Relaxed point defects in Ga2GeS (I-42d)

Each is one defect in a periodic cell, named by the atoms that it adds and removes. Nearby atoms may have rearranged, and its site needn't be the most stable one. Unless it was free, the lattice is the bulk crystal's, which may come from another functional.

One interstitial Ge atom (Ga24Ge13S12, charge -4), loosely relaxed in r2SCAN+rVV10:
49
Lattice="2.7793 -8.3378 -5.6424 2.7793 8.3378 -5.6424 8.3378 -2.7793 5.6424" pbc="T T T"
S 8.343 -0.045 -8.458
Ge 5.554 -3.023 -8.404
Ge 5.517 2.819 -8.438
Ga 6.85 -1.448 -7.073
Ga 4.108 1.378 -7.12
Ga 4.303 -4.189 -6.674
Ge 8.312 2.629 -5.763
Ge 8.286 -2.813 -5.685
S 5.466 -0.049 -5.742
S 5.677 -5.644 -5.469
S 10.986 0.005 -5.494
Ge 2.983 8.168 -5.535
Ge 2.935 -2.655 -5.446
Ga 6.97 1.245 -4.361
Ga 4.3 4.175 -4.287
Ga 4.156 -6.916 -4.166
Ga 12.652 -4.345 -4.225
Ga 9.625 -1.454 -4.209
Ga 6.997 -4.197 -4.136
Ga 3.876 -1.159 -3.799
Ge 2.584 0.942 -3.694
Ge 8.511 -5.718 -3.021
S 11.146 -2.882 -2.902
S 5.68 2.747 -2.946
S 5.583 -2.81 -2.767
Ge 8.315 -0.038 -2.809
S 10.848 -8.119 -1.894
Ga 1.451 -0.702 -1.927
Ga 4.107 1.027 -1.835
Ga 9.822 1.515 -1.634
Ga 6.948 4.38 -1.635
Ga 7.04 -6.948 -1.523
Ga 9.813 -4.485 -1.448
Ga 4.193 -4.186 -1.392
Ga 7.109 -1.409 -1.244
Ga 9.694 -9.866 -0.957
S 8.269 -3.233 -0.26
S 8.414 3.06 -0.324
Ge 5.517 0.05 -0.158
Ge 11.149 0.142 -0.111
S 2.924 -2.793 0.081
Ge 8.811 -0.23 0.599
Ga 7.164 1.462 1.055
Ga 6.832 -4.274 1.276
Ga 4.287 -1.33 1.339
Ga 9.767 -6.891 1.387
Ga 8.409 -1.812 2.373
S 8.41 -5.368 2.68
Ge 5.748 -2.621 2.744

One interstitial Ge atom (Ga24Ge13S12, charge +1, atomic moments summing to 0.6 μB), relaxed in r2SCAN+rVV10:
49
Lattice="2.7793 -8.3378 -5.6424 2.7793 8.3378 -5.6424 8.3378 -2.7793 5.6424" pbc="T T T"
Ge 5.476 -2.794 -8.535
Ga 6.945 -1.306 -7.375
Ga 3.999 1.489 -7.261
Ga 4.159 -4.131 -7.029
S 5.97 0.572 -6.257
S 5.547 -5.564 -5.661
Ge 8.157 -2.667 -5.677
Ge 13.854 -2.777 -5.638
Ge 2.825 -2.696 -5.642
S 5.538 5.547 -5.645
Ge 6.412 -0.927 -4.528
Ga 4.105 -6.913 -4.273
Ga 12.459 -4.161 -4.269
Ga 9.697 -1.363 -4.338
Ga 4.07 4.207 -4.322
Ga 6.953 -4.229 -4.203
Ga 7.087 1.678 -4.05
Ga 4.139 -1.543 -3.98
S 5.629 -8.276 -2.968
Ge 2.699 -5.509 -2.923
S 11.018 -2.797 -2.913
Ge 8.372 -5.581 -2.816
Ge 8.287 -0.118 -2.812
Ge 2.727 -0.04 -2.775
S 5.446 2.825 -2.819
S 11.062 2.786 -2.834
Ge 8.291 5.588 -2.811
S 5.505 -3.044 -2.599
Ga 9.72 -9.746 -1.421
Ga 6.955 -6.934 -1.422
Ga 9.732 -4.183 -1.41
Ga 6.895 -1.5 -1.354
Ga 1.319 -1.389 -1.381
Ga 4.133 1.32 -1.398
Ga 9.636 1.418 -1.411
Ga 6.832 4.257 -1.43
Ga 4.051 -4.382 -1.292
Ge 11.051 -0.006 -0.061
S 8.248 2.818 -0.054
S 8.357 -8.304 -0.02
Ge 5.67 -5.52 0.038
S 8.378 -2.769 0.026
Ge 5.591 0.003 -0.033
Ga 9.739 -6.838 1.347
Ga 4.223 -1.387 1.346
Ga 6.944 -4.083 1.436
Ga 9.782 -1.387 1.43
Ga 6.936 1.369 1.409
S 8.351 0 2.824

One interstitial Ge atom (Ga24Ge13S12, charge +3, atomic moments summing to 0.6 μB), loosely relaxed in r2SCAN+rVV10:
49
Lattice="2.7793 -8.3378 -5.6424 2.7793 8.3378 -5.6424 8.3378 -2.7793 5.6424" pbc="T T T"
Ge 5.574 -2.73 -8.536
Ga 4.23 1.635 -7.292
Ga 6.994 -1.385 -7.15
Ga 4.287 -4.097 -7.068
S 5.68 0.222 -5.88
S 5.616 -5.536 -5.687
Ge 8.316 -2.738 -5.691
Ge 2.782 2.744 -5.619
Ge 8.389 2.685 -5.561
S 5.593 5.531 -5.619
Ge 3.422 -0.188 -5.269
Ga 4.194 -6.894 -4.288
Ga 7.01 -4.137 -4.259
Ga 12.545 -4.15 -4.306
Ga 9.689 -1.357 -4.307
Ga 6.984 1.368 -4.158
Ga 4.172 4.154 -4.224
Ga 3.653 -2.182 -3.487
Ge 2.881 -5.318 -2.998
S 11.133 -2.7 -2.953
S 5.572 -8.269 -2.862
Ge 8.347 -5.552 -2.84
Ge 8.323 -0.077 -2.822
Ge 2.771 0.083 -2.76
S 5.582 2.796 -2.834
S 11.07 2.759 -2.805
S 5.668 -2.885 -2.632
Ga 9.681 -4.034 -1.541
Ga 9.758 -9.735 -1.444
Ga 6.965 -6.916 -1.419
Ga 1.369 -1.488 -1.381
Ga 9.66 1.318 -1.413
Ga 4.296 1.399 -1.39
Ga 6.951 4.229 -1.415
Ga 4.238 -4.277 -1.272
Ga 6.989 -1.351 -1.326
Ge 11.062 -5.552 -0.089
S 8.339 -8.349 -0.049
Ge 0.057 0.047 -0.039
Ge 5.595 0.012 0.048
S 8.347 2.805 -0.038
S 8.357 -2.778 0.058
Ga 9.594 -6.885 1.329
Ga 6.885 -4.14 1.425
Ga 4.192 -1.351 1.429
Ga 6.957 1.458 1.392
Ga 9.629 -1.304 1.499
Ge 5.556 -2.741 2.826
S 8.326 0.11 2.866

One interstitial Ge atom (Ga24Ge13S12, charge -1, atomic moments summing to 0.6 μB), loosely relaxed in r2SCAN+rVV10:
49
Lattice="2.7793 -8.3378 -5.6424 2.7793 8.3378 -5.6424 8.3378 -2.7793 5.6424" pbc="T T T"
Ge 5.441 -2.822 -8.553
Ge 5.498 2.778 -8.464
Ga 7.276 -1.693 -7.627
Ga 4.24 1.278 -7.077
Ga 4.115 -4.109 -7.013
S 5.512 -5.54 -5.676
S 7.422 -0.556 -5.733
S 11.033 -0.004 -5.656
Ge 2.83 2.706 -5.737
S 5.484 5.58 -5.668
Ge 13.769 -2.73 -5.649
Ge 8.261 2.818 -5.557
Ge 8.363 -2.856 -5.493
Ge 5.316 0.171 -5.262
Ga 4.06 -6.891 -4.307
Ga 4.049 4.14 -4.293
Ga 6.884 -4.222 -4.181
Ga 12.448 -4.094 -4.202
Ga 4.067 -1.483 -4.124
Ga 9.662 -1.337 -4.129
Ga 6.811 1.603 -4.022
S 5.619 -8.291 -3.137
Ge 8.271 -5.6 -2.775
S 5.517 -2.82 -2.761
S 11.056 -2.784 -2.777
Ge 2.696 -0.037 -2.772
Ge 8.321 0.146 -2.783
S 11.067 2.801 -2.819
S 5.452 2.987 -2.67
Ga 9.665 -9.7 -1.463
Ga 7 -1.352 -1.46
Ga 6.796 -6.939 -1.37
Ga 4.111 -4.218 -1.381
Ga 9.695 -4.225 -1.389
Ga 1.271 -1.324 -1.371
Ga 4.138 1.371 -1.444
Ga 6.979 4.274 -1.379
Ga 9.744 1.373 -1.326
Ge 5.607 0.031 -0.099
S 8.344 -2.763 -0.009
S 8.342 2.789 0.029
Ge 11.038 -5.586 0.057
Ga 4.24 -1.384 1.232
Ga 9.666 -6.98 1.412
Ga 6.92 -4.13 1.389
Ga 9.79 -1.378 1.402
Ga 6.877 1.409 1.406
Ge 5.522 -2.726 2.76
S 8.325 0.034 2.794

One interstitial Ge atom (Ga24Ge13S12, charge -3, atomic moments summing to 0.5 μB), loosely relaxed in r2SCAN+rVV10:
49
Lattice="2.7793 -8.3378 -5.6424 2.7793 8.3378 -5.6424 8.3378 -2.7793 5.6424" pbc="T T T"
S 8.33 -0.022 -8.475
Ge 5.508 2.8 -8.452
Ge 5.548 -2.934 -8.418
Ga 6.887 -1.427 -7.078
Ga 4.098 1.401 -7.079
Ga 4.27 -4.172 -6.782
Ge 8.291 2.648 -5.763
Ge 8.309 -2.761 -5.666
S 5.502 -0.03 -5.704
Ge 2.818 2.92 -5.699
S 11.034 -0.001 -5.568
S 5.66 -5.609 -5.52
Ge 2.876 -2.717 -5.522
Ge 2.864 8.216 -5.514
Ga 6.98 1.29 -4.295
Ga 4.256 4.223 -4.281
Ga 4.139 -6.931 -4.185
Ga 12.568 -4.284 -4.191
Ga 7.05 -4.191 -4.172
Ga 9.636 -1.377 -4.213
Ga 4.093 -1.288 -4.073
Ge 2.774 0.509 -3.25
Ge 8.514 -5.72 -3.015
S 11.107 -2.83 -2.87
S 5.646 2.816 -2.894
S 5.564 -2.807 -2.83
Ge 8.34 0.01 -2.757
S 10.925 -8.144 -2.076
Ga 1.36 -0.901 -1.756
Ga 4.19 1.343 -1.55
Ga 9.855 1.518 -1.57
Ga 6.946 4.404 -1.585
Ga 7.035 -6.939 -1.511
Ga 9.804 -4.421 -1.49
Ga 4.144 -4.189 -1.394
Ga 7.022 -1.421 -1.328
Ga 9.755 -9.866 -1.177
S 8.197 -3.202 -0.317
S 8.389 3.064 -0.288
Ge 5.537 0.03 -0.101
S 2.856 -2.752 0.017
Ge 8.909 -0.167 0.779
Ga 7.149 1.446 1.047
Ga 6.792 -4.259 1.285
Ga 4.224 -1.326 1.33
Ga 9.746 -6.935 1.367
Ga 8.573 -2.071 2.154
S 8.369 -5.43 2.65
Ge 5.666 -2.643 2.709

One interstitial Ga atom (Ga25Ge12S12, charge +3), relaxed in r2SCAN+rVV10:
49
Lattice="2.7793 -8.3378 -5.6424 2.7793 8.3378 -5.6424 8.3378 -2.7793 5.6424" pbc="T T T"
Ge 5.728 -2.823 -8.387
Ga 4.215 1.354 -7.15
Ga 4.223 -4.17 -6.918
Ga 7.005 -1.262 -6.95
Ge 2.848 2.838 -5.7
S 5.597 -5.585 -5.602
Ge 8.316 -2.802 -5.644
Ge 2.789 -2.747 -5.644
S 5.54 0.05 -5.633
Ga 9.711 -1.384 -4.28
Ga 4.336 4.17 -4.268
Ga 4.139 -6.912 -4.206
Ga 6.948 -4.151 -4.21
Ga 12.596 -4.067 -4.234
Ga 4.165 -1.396 -4.231
Ga 7.027 1.41 -4.233
Ge 8.339 -0.048 -2.851
S 5.538 -8.318 -2.828
Ge 2.774 -5.493 -2.824
Ge 8.298 -5.527 -2.797
S 5.548 -2.775 -2.833
S 11.11 -2.795 -2.829
Ge 2.82 -0.003 -2.829
S 5.583 2.751 -2.836
Ga 9.756 1.404 -1.582
Ga 1.411 -1.371 -1.45
Ga 6.885 4.257 -1.509
Ga 6.934 -6.926 -1.405
Ga 4.198 -4.186 -1.403
Ga 9.739 -4.214 -1.428
Ga 6.947 -1.381 -1.433
Ga 4.172 1.375 -1.419
Ga 9.646 -9.801 -1.325
S 8.352 -2.78 -0.063
Ge 5.53 -0.04 -0.056
S 8.334 -8.327 -0.001
Ge 5.579 -5.539 -0.005
S 2.823 -2.743 -0.036
Ge 0.088 0.031 -0.031
S 8.346 2.799 -0.05
Ga 9.752 -6.934 1.379
Ga 6.944 -4.135 1.368
Ga 9.763 -1.495 1.367
Ga 4.179 -1.367 1.417
Ga 6.732 1.401 1.382
Ga 9.779 1.441 1.426
S 8.365 -5.51 2.763
Ge 5.582 -2.759 2.78
S 8.334 0 2.783

One interstitial Ga atom (Ga25Ge12S12, charge +1), loosely relaxed in r2SCAN+rVV10:
49
Lattice="2.7793 -8.3378 -5.6424 2.7793 8.3378 -5.6424 8.3378 -2.7793 5.6424" pbc="T T T"
Ge 5.635 -0.06 -11.189
S 8.313 0.002 -8.455
Ge 5.564 -2.84 -8.401
Ga 4.142 1.403 -7.114
Ga 6.912 -1.336 -6.993
Ga 4.147 -4.308 -6.943
Ge 8.299 -2.766 -5.664
S 5.498 0.038 -5.655
S 5.613 -5.611 -5.592
Ge 2.801 -2.797 -5.643
S 11.13 -0.039 -5.613
Ga 9.667 -1.364 -4.259
Ga 4.2 4.206 -4.287
Ga 4.145 -6.925 -4.189
Ga 7.04 -4.217 -4.223
Ga 12.509 -4.113 -4.206
Ga 4.187 -1.454 -4.221
Ga 6.978 1.398 -4.249
S 5.527 2.795 -2.899
Ge 8.402 -5.637 -2.833
Ge 2.767 -5.521 -2.806
S 5.61 -2.826 -2.826
S 11.065 -2.782 -2.821
Ge 2.874 -0.067 -2.785
Ge 8.311 -0.007 -2.827
Ga 6.827 4.369 -1.625
Ga 9.643 1.502 -1.511
Ga 6.982 -6.968 -1.411
Ga 4.207 -4.209 -1.396
Ga 9.723 -4.238 -1.4
Ga 1.416 -1.373 -1.392
Ga 6.949 -1.381 -1.403
Ga 4.222 1.387 -1.428
Ga 9.65 -9.978 -1.244
S 8.317 3.116 -0.297
Ge 5.6 -5.583 -0.015
S 2.841 -2.752 -0.004
S 8.361 -2.796 -0.015
Ge 11.077 0.049 -0.04
Ge 5.633 0.073 -0.026
Ga 9.743 -6.938 1.413
Ga 6.912 -4.145 1.385
Ga 4.22 -1.261 1.365
Ga 7.061 1.382 1.405
Ga 9.488 1.393 1.432
Ga 9.782 -1.521 1.48
Ge 5.544 -2.702 2.713
S 8.347 -5.507 2.799
S 8.356 -0.355 3.116

S in place of one Ga atom (Ga23Ge12S13, charge +3), loosely relaxed in r2SCAN+rVV10:
48
Lattice="2.7793 -8.3378 -5.6424 2.7793 8.3378 -5.6424 8.3378 -2.7793 5.6424" pbc="T T T"
Ge 5.5 -0.078 -11.141
Ge 5.654 -2.738 -8.518
Ge 5.486 2.597 -8.488
S 8.44 -0.259 -8.263
Ga 3.998 -4.015 -7.179
Ga 4.118 1.295 -6.98
Ga 6.927 -1.465 -6.938
S 5.729 -5.112 -6.068
Ge 8.46 -2.809 -5.594
S 5.572 -0.018 -5.591
Ge 2.8 2.769 -5.62
S 3.931 -6.956 -4.319
Ga 6.856 -4.114 -4.298
Ga 4.219 4.146 -4.275
Ga 9.731 -1.358 -4.183
Ga 4.091 -1.326 -4.208
Ga 7.016 1.388 -4.245
Ga 12.323 -4.202 -4.103
Ge 8.313 -5.549 -2.887
S 5.639 2.803 -2.88
S 5.494 -2.792 -2.845
Ge 8.331 0.019 -2.79
Ge 2.763 0.067 -2.771
S 11.021 -2.825 -2.726
Ga 6.925 -6.994 -1.489
Ga 4.22 -4.318 -1.483
Ga 4.175 1.512 -1.46
Ga 9.655 -9.675 -1.416
Ga 9.541 -4.17 -1.355
Ga 6.884 -1.361 -1.432
Ga 9.807 1.347 -1.43
Ga 6.982 4.179 -1.439
Ga 1.504 -1.357 -1.302
S 8.394 -8.315 0.036
Ge 5.634 -5.614 -0.008
Ge 11.07 -5.473 -0.011
S 2.873 -2.859 -0.014
S 8.276 -2.729 0.023
Ge 5.492 0.057 -0.045
S 8.379 2.782 -0.021
Ga 6.904 1.418 1.324
Ga 9.805 -6.935 1.395
Ga 7.013 -4.245 1.415
Ga 9.736 -1.377 1.422
Ga 4.261 -1.4 1.452
Ge 5.663 -2.859 2.814
S 8.282 0.031 2.791
S 8.443 -5.549 2.882

S in place of one Ga atom (Ga23Ge12S13, charge +1), relaxed in r2SCAN+rVV10:
48
Lattice="2.7793 -8.3378 -5.6424 2.7793 8.3378 -5.6424 8.3378 -2.7793 5.6424" pbc="T T T"
S 8.298 -0.024 -8.453
Ge 5.407 2.638 -8.464
Ge 5.597 -2.77 -8.441
Ga 7.046 -1.425 -7.064
Ga 4.317 -4.183 -6.969
Ga 4.121 1.257 -6.974
S 5.84 -5.436 -5.723
Ge 13.609 -2.847 -5.658
Ge 8.337 2.75 -5.663
Ge 2.888 -2.788 -5.603
Ge 8.432 -2.747 -5.638
S 5.603 -0.037 -5.617
Ge 2.803 2.76 -5.63
S 3.375 -6.546 -4.774
Ga 7.119 -4.152 -4.238
Ga 4.191 -1.38 -4.173
Ga 9.734 -1.339 -4.232
Ga 6.988 1.388 -4.224
Ga 4.152 4.165 -4.242
Ga 12.423 -4.259 -4.123
Ge 8.304 5.53 -2.859
Ge 8.37 -5.589 -2.788
S 5.615 -2.802 -2.829
S 11.062 -2.824 -2.784
Ge 8.347 -0.002 -2.805
Ge 2.853 0.06 -2.773
S 5.606 2.793 -2.842
S 11.095 2.853 -2.767
Ga 9.591 -9.611 -1.513
Ga 6.879 -6.972 -1.524
Ga 4.206 -4.24 -1.528
Ga 6.989 -1.401 -1.377
Ga 1.419 -1.282 -1.401
Ga 9.75 1.339 -1.399
Ga 4.281 1.409 -1.372
Ga 6.973 4.16 -1.386
Ga 9.744 -4.271 -1.344
S 2.758 -2.802 -0.069
S 8.328 -8.265 -0.003
S 8.392 -2.803 0.028
Ge 5.599 -0.047 0.023
S 8.344 2.721 0.014
Ga 9.726 -6.863 1.414
Ga 6.926 -4.166 1.376
Ga 4.125 -1.329 1.441
Ga 9.78 -1.394 1.452
Ga 6.94 1.346 1.451
S 8.387 0.004 2.884

S in place of one Ga atom (Ga23Ge12S13, charge +2, atomic moments summing to 0.6 μB), relaxed in r2SCAN+rVV10:
48
Lattice="2.7793 -8.3378 -5.6424 2.7793 8.3378 -5.6424 8.3378 -2.7793 5.6424" pbc="T T T"
Ge 5.621 -2.704 -8.543
Ge 5.423 2.603 -8.478
S 8.419 -0.145 -8.33
Ga 4.164 -4.043 -7.117
Ga 6.982 -1.445 -7.016
Ga 4.089 1.276 -6.972
S 5.793 -5.213 -5.947
Ge 13.713 -2.872 -5.579
Ge 8.416 -2.779 -5.617
Ge 2.81 -2.732 -5.633
S 5.578 -0.019 -5.617
Ge 2.786 2.768 -5.622
S 3.724 -6.893 -4.447
Ga 4.183 4.177 -4.284
Ga 6.981 -4.139 -4.243
Ga 4.143 -1.351 -4.189
Ga 9.711 -1.36 -4.207
Ga 6.987 1.393 -4.239
Ga 12.313 -4.222 -4.143
S 5.62 2.823 -2.885
Ge 8.336 -5.581 -2.819
S 5.547 -2.807 -2.829
S 11.017 -2.826 -2.76
Ge 8.325 0.008 -2.807
Ge 2.818 0.068 -2.769
Ge 8.402 5.479 -2.826
Ga 9.624 -9.611 -1.483
Ga 6.941 -6.998 -1.467
Ga 4.214 -4.316 -1.511
Ga 6.924 -1.374 -1.405
Ga 9.772 1.335 -1.428
Ga 4.222 1.494 -1.429
Ga 6.962 4.176 -1.402
Ga 9.627 -4.216 -1.337
Ga 1.482 -1.317 -1.339
S 8.387 -8.315 0.048
Ge 5.608 -5.608 -0.005
S 2.844 -2.836 -0.042
S 8.326 -2.757 0.03
Ge 5.532 0.025 -0.022
S 8.336 2.741 -0.014
Ga 9.786 -6.897 1.414
Ga 6.99 -4.223 1.401
Ga 9.759 -1.39 1.443
Ga 6.907 1.382 1.389
Ga 4.227 -1.366 1.461
S 8.34 0.038 2.838
S 8.401 -5.53 2.878

Ga in place of one S atom (Ga25Ge12S11, charge +1), relaxed in r2SCAN+rVV10:
48
Lattice="2.7793 -8.3378 -5.6424 2.7793 8.3378 -5.6424 8.3378 -2.7793 5.6424" pbc="T T T"
Ge 5.539 -2.854 -8.621
Ga 6.896 -1.349 -7.365
Ga 4.202 1.321 -7.355
Ga 4.217 -4.101 -7.058
Ge 2.936 -2.6 -5.651
Ge 8.207 -2.613 -5.705
Ga 5.537 -0.023 -5.675
Ge 2.893 2.588 -5.67
S 5.597 -5.495 -5.628
Ge 8.208 2.626 -5.568
S 5.555 5.522 -5.635
Ga 4.157 -6.894 -4.301
Ga 12.484 -4.186 -4.304
Ga 9.7 -1.279 -4.341
Ga 4.189 4.061 -4.292
Ga 7.005 -4.086 -4.208
Ga 4.234 -1.334 -3.964
Ga 6.897 1.303 -3.967
S 11.032 -2.769 -2.983
S 5.588 -8.294 -2.94
Ge 2.788 -5.489 -2.929
Ge 8.349 -5.513 -2.794
S 11.111 2.756 -2.81
Ge 8.3 5.574 -2.809
S 5.565 -2.839 -2.684
Ge 8.394 -0.076 -2.737
Ge 2.733 -0.011 -2.69
S 5.521 2.786 -2.724
Ga 9.762 -9.744 -1.461
Ga 6.914 -6.899 -1.417
Ga 4.126 -4.276 -1.355
Ga 9.757 -4.138 -1.402
Ga 9.791 1.324 -1.382
Ga 6.898 4.246 -1.39
Ga 1.341 -1.416 -1.34
Ga 6.995 -1.428 -1.325
Ga 4.147 1.364 -1.324
S 8.392 -8.276 -0.059
Ge 11.097 -11.097 0
Ge 5.6 0.001 0.005
S 8.305 2.771 -0.041
S 8.314 -2.851 0.088
Ga 9.805 -6.822 1.336
Ga 4.213 -1.397 1.366
Ga 6.916 1.405 1.442
Ga 6.838 -4.247 1.468
Ga 9.769 -1.45 1.45
S 8.38 0.028 2.819

Ga in place of one S atom (Ga25Ge12S11, charge +3), relaxed in r2SCAN+rVV10:
48
Lattice="2.7793 -8.3378 -5.6424 2.7793 8.3378 -5.6424 8.3378 -2.7793 5.6424" pbc="T T T"
Ge 5.506 -2.799 -8.598
Ga 4.095 1.431 -7.354
Ga 6.981 -1.422 -7.326
Ga 4.209 -4.108 -7.064
S 5.614 -5.483 -5.654
Ge 2.848 -2.714 -5.635
Ge 8.225 -2.638 -5.646
Ge 2.844 2.624 -5.634
Ge 8.287 2.659 -5.59
S 5.574 5.502 -5.642
Ga 5.461 0.047 -5.511
Ga 12.534 -4.171 -4.377
Ga 4.227 -6.911 -4.334
Ga 9.719 -1.308 -4.327
Ga 4.17 4.106 -4.281
Ga 6.978 -4.103 -4.199
Ga 4.06 -1.515 -3.925
Ga 7.047 1.483 -3.921
S 11.065 -2.781 -2.982
S 5.598 -8.299 -2.915
Ge 2.852 -5.544 -2.917
Ge 8.342 -5.521 -2.811
Ge 8.355 -0.13 -2.753
S 11.105 2.708 -2.812
S 5.535 -2.864 -2.677
Ge 2.726 0.097 -2.704
S 5.531 2.843 -2.734
Ga 9.782 -9.731 -1.496
Ga 6.948 -6.92 -1.425
Ga 9.733 -4.165 -1.41
Ga 1.398 -1.517 -1.404
Ga 9.709 1.331 -1.383
Ga 6.914 4.283 -1.388
Ga 4.147 -4.293 -1.337
Ga 6.947 -1.442 -1.329
Ga 4.202 1.406 -1.326
S 8.385 -8.336 -0.061
Ge 0.076 0.049 -0.083
Ge 5.604 0.013 0.004
S 8.299 2.793 -0.045
S 8.321 -2.829 0.062
Ga 9.733 -6.939 1.357
Ga 4.214 -1.378 1.37
Ga 9.694 -1.419 1.429
Ga 6.917 1.429 1.426
Ga 6.877 -4.208 1.455
Ge 5.536 -2.757 2.819
S 8.371 0.056 2.797

Ga in place of one S atom (Ga25Ge12S11, charge -1), relaxed in r2SCAN+rVV10:
48
Lattice="2.7793 -8.3378 -5.6424 2.7793 8.3378 -5.6424 8.3378 -2.7793 5.6424" pbc="T T T"
Ge 5.504 -2.835 -8.555
Ga 6.703 -1.238 -7.226
Ga 4.399 1.162 -7.229
Ga 4.136 -4.139 -7.066
S 5.573 -5.554 -5.701
Ge 8.154 -2.609 -5.685
S 11.087 -0.007 -5.668
Ge 3.001 2.608 -5.666
Ge 13.874 -2.759 -5.608
Ge 8.385 2.795 -5.556
S 5.576 5.551 -5.604
Ga 5.556 0.004 -5.32
Ga 4.15 -6.877 -4.274
Ga 12.468 -4.191 -4.28
Ga 6.971 -4.146 -4.247
Ga 4.178 -1.534 -4.194
Ga 9.617 -1.325 -4.249
Ga 4.189 4.119 -4.235
Ga 6.96 1.495 -4.148
S 5.542 -8.296 -2.883
Ge 2.779 -5.508 -2.856
S 11.042 -2.795 -2.919
Ge 8.339 -5.557 -2.841
Ge 2.784 -0.117 -2.804
Ge 8.354 0.07 -2.778
S 11.125 2.786 -2.795
S 5.545 -2.869 -2.747
S 5.576 2.865 -2.725
Ga 4.169 1.33 -1.454
Ga 9.749 -9.743 -1.426
Ga 6.915 -6.896 -1.412
Ga 9.734 -4.2 -1.418
Ga 6.959 -1.371 -1.438
Ga 9.844 1.276 -1.371
Ga 6.891 4.32 -1.377
Ga 4.183 -4.26 -1.347
Ga 1.374 -1.358 -1.34
Ge 11.081 -5.584 0.012
S 8.375 -2.753 -0.007
Ge 5.572 -0.001 -0.031
S 8.317 2.778 -0.043
Ga 9.7 -6.949 1.381
Ga 6.96 -4.119 1.415
Ga 4.21 -1.356 1.402
Ga 9.848 -1.446 1.414
Ga 6.923 1.387 1.389
Ge 5.561 -2.746 2.824
S 8.373 -0.022 2.759

Ga in place of one S atom (Ga25Ge12S11, charge -3), relaxed in r2SCAN+rVV10:
48
Lattice="2.7793 -8.3378 -5.6424 2.7793 8.3378 -5.6424 8.3378 -2.7793 5.6424" pbc="T T T"
Ge 5.619 -2.79 -8.436
Ge 5.455 2.76 -8.437
Ga 4.147 -4.111 -7.058
Ga 6.938 -1.33 -7.021
Ga 4.137 1.267 -7.035
S 5.531 -5.589 -5.664
Ge 8.315 -2.809 -5.723
Ga 5.55 -0.013 -5.679
S 11.071 -0.042 -5.678
Ge 13.848 -2.8 -5.595
Ge 8.335 2.748 -5.574
S 5.552 5.544 -5.646
Ga 6.978 -4.185 -4.266
Ga 4.246 -1.41 -4.302
Ga 9.588 -1.403 -4.266
Ga 6.823 1.372 -4.273
Ga 4.089 4.131 -4.251
Ga 4.098 -6.935 -4.202
Ga 12.509 -4.196 -4.15
S 5.591 -8.36 -2.906
S 11.012 -2.78 -2.892
Ge 2.769 -0.105 -2.87
Ge 8.32 0.088 -2.87
Ge 8.308 -5.59 -2.83
S 5.542 -2.867 -2.801
S 5.544 2.823 -2.778
Ge 8.342 5.529 -2.844
Ga 6.966 -1.368 -1.503
Ga 4.137 1.327 -1.478
Ga 9.715 -9.779 -1.416
Ga 6.899 -6.934 -1.417
Ga 4.172 -4.283 -1.407
Ga 9.733 -4.227 -1.449
Ga 1.356 -1.344 -1.385
Ga 9.72 1.361 -1.406
Ga 6.962 4.17 -1.387
Ge 5.563 -0.027 -0.073
Ge 11.138 0.001 -0.097
Ge 11.079 -5.56 0.019
S 8.364 -2.763 -0.047
S 8.335 2.755 0.036
Ga 6.953 -4.145 1.348
Ga 9.737 -6.972 1.364
Ga 4.218 -1.401 1.369
Ga 9.822 -1.385 1.379
Ga 6.884 1.355 1.393
S 8.325 -5.545 2.804
S 8.323 -0.027 2.798

Ga in place of one S atom (Ga25Ge12S11, charge +2, atomic moments summing to 0.6 μB), relaxed in r2SCAN+rVV10:
48
Lattice="2.7793 -8.3378 -5.6424 2.7793 8.3378 -5.6424 8.3378 -2.7793 5.6424" pbc="T T T"
Ge 5.526 -2.823 -8.607
Ga 6.92 -1.372 -7.324
Ga 4.163 1.355 -7.337
Ga 4.211 -4.102 -7.067
Ge 8.217 -2.622 -5.672
S 5.609 -5.483 -5.646
Ge 2.887 -2.663 -5.645
Ga 5.498 0.02 -5.584
Ge 2.879 2.611 -5.649
Ge 8.246 2.641 -5.58
S 5.566 5.516 -5.641
Ga 4.201 -6.895 -4.318
Ga 12.509 -4.185 -4.346
Ga 9.713 -1.296 -4.328
Ga 4.185 4.09 -4.279
Ga 6.993 -4.093 -4.203
Ga 4.141 -1.429 -3.954
Ga 6.969 1.387 -3.95
S 11.054 -2.78 -2.981
S 5.586 -8.298 -2.923
Ge 2.818 -5.522 -2.92
Ge 8.345 -5.517 -2.803
S 11.11 2.727 -2.812
Ge 8.308 5.579 -2.818
S 5.543 -2.853 -2.684
Ge 8.378 -0.105 -2.741
Ge 2.726 0.05 -2.7
S 5.53 2.817 -2.725
Ga 9.772 -9.739 -1.48
Ga 6.925 -6.908 -1.426
Ga 9.744 -4.153 -1.406
Ga 1.369 -1.469 -1.375
Ga 9.754 1.321 -1.379
Ga 6.906 4.271 -1.389
Ga 4.136 -4.287 -1.348
Ga 6.964 -1.433 -1.332
Ga 4.176 1.386 -1.328
S 8.387 -8.304 -0.063
Ge 0.032 0.04 -0.038
Ge 5.599 0.008 0.003
S 8.3 2.778 -0.047
S 8.312 -2.841 0.074
Ga 9.772 -6.891 1.342
Ga 4.213 -1.382 1.371
Ga 9.733 -1.431 1.43
Ga 6.915 1.416 1.431
Ga 6.854 -4.23 1.461
S 8.377 0.04 2.804
